Relaxed structures: Im-3m Li(110) on Fm-3m Cu(111)

5 cells of Li(110) on 8 of Cu(111), with [1-10] along [10-1]; the film is strained by +2.8% and +0.7% in the plane and −0.7% along its normal. The learned potential PET-MAD placed the film on the substrate, for up to three pairs of terminations. DFT then relaxed up to 6 Å on each side of the interface, with the rest of the substrate held and the rest of the film rigid, and the same atoms of each slab alone.

The interface (Cu48Li25), relaxed in r2SCAN+rVV10:
73
Lattice="-5.0479 0 0 2.5239 -8.7432 0 0 0 35.84" pbc="T T F"
Cu -1.261 -8.019 6.911
Cu 1.263 -8.019 6.911
Cu -2.523 -5.834 6.911
Cu 0.001 -5.834 6.911
Cu -3.785 -3.648 6.911
Cu -1.261 -3.648 6.911
Cu -2.523 -1.462 6.911
Cu 0.001 -1.462 6.911
Cu -2.524 -7.291 8.939
Cu 0 -7.291 8.939
Cu -1.262 -5.106 8.939
Cu 1.262 -5.106 8.939
Cu -2.524 -2.92 8.939
Cu 0 -2.92 8.939
Cu -3.786 -0.734 8.939
Cu -1.262 -0.734 8.939
Cu -2.519 -8.741 10.971
Cu 0.005 -8.741 10.971
Cu -1.257 -6.555 10.971
Cu 1.267 -6.555 10.971
Cu -2.519 -4.369 10.971
Cu 0.005 -4.369 10.971
Cu -3.781 -2.184 10.971
Cu -1.257 -2.184 10.971
Cu -1.255 -8.004 13.02
Cu 1.273 -8.002 13.022
Cu -2.511 -5.818 13.021
Cu 0.009 -5.819 13.019
Cu -3.776 -3.633 13.018
Cu -1.255 -3.632 13.022
Cu -2.513 -1.449 13.024
Cu 0.011 -1.445 13.012
Cu -2.505 -7.272 15.087
Cu 0.009 -7.281 15.063
Cu -1.24 -5.096 15.079
Cu 1.288 -5.095 15.062
Cu -2.514 -2.916 15.085
Cu 0.015 -2.895 15.054
Cu -3.774 -0.717 15.065
Cu -1.227 -0.726 15.066
Cu 1.23 -6.566 17.106
Cu 0.052 -4.337 17.065
Cu -3.791 -2.166 17.124
Cu -1.263 -2.221 17.128
Cu -2.478 -0.048 17.065
Cu -2.492 -8.711 17.161
Cu -1.23 -6.566 17.172
Cu -2.492 -4.427 17.163
Li -0.356 -8.187 19.346
Li -2.798 -6.55 19.324
Li -0.359 -4.921 19.347
Li -2.813 -3.053 19.304
Li -0.287 -1.321 19.307
Li 2.22 -8.287 21.834
Li -2.829 -4.812 21.836
Li -0.306 -3.063 21.834
Li -2.829 -1.296 21.833
Li -0.311 -6.55 21.89
Li -0.313 -8.298 24.273
Li -2.836 -6.549 24.273
Li -0.312 -4.801 24.273
Li -2.836 -3.052 24.273
Li -0.312 -1.303 24.273
Li 2.209 -8.296 26.68
Li -0.315 -6.547 26.68
Li -2.838 -4.798 26.68
Li -0.315 -3.05 26.68
Li -2.838 -1.301 26.68
Li -0.322 -8.294 29.033
Li -2.846 -6.546 29.033
Li -0.322 -4.797 29.033
Li -2.846 -3.048 29.033
Li -0.322 -1.3 29.033

The strained slab of Im-3m Li(110) alone (Li25), relaxed in r2SCAN+rVV10:
25
Lattice="-5.0479 0 0 2.5239 -8.7432 0 0 0 23.04" pbc="T T F"
Li -0.325 -8.289 6.763
Li -2.849 -6.541 6.763
Li -0.325 -4.792 6.763
Li -2.849 -3.043 6.763
Li -0.325 -1.295 6.763
Li 2.207 -8.291 9.115
Li -0.317 -6.542 9.115
Li -2.841 -4.794 9.115
Li -0.317 -3.045 9.115
Li -2.841 -1.296 9.115
Li -0.314 -8.293 11.517
Li -2.838 -6.545 11.517
Li -0.314 -4.796 11.517
Li -2.838 -3.048 11.517
Li -0.314 -1.299 11.517
Li 2.208 -8.291 13.923
Li -0.316 -6.543 13.923
Li -2.84 -4.794 13.923
Li -0.316 -3.046 13.923
Li -2.84 -1.297 13.923
Li -0.323 -8.29 16.277
Li -2.847 -6.541 16.277
Li -0.323 -4.793 16.277
Li -2.847 -3.044 16.277
Li -0.323 -1.296 16.277
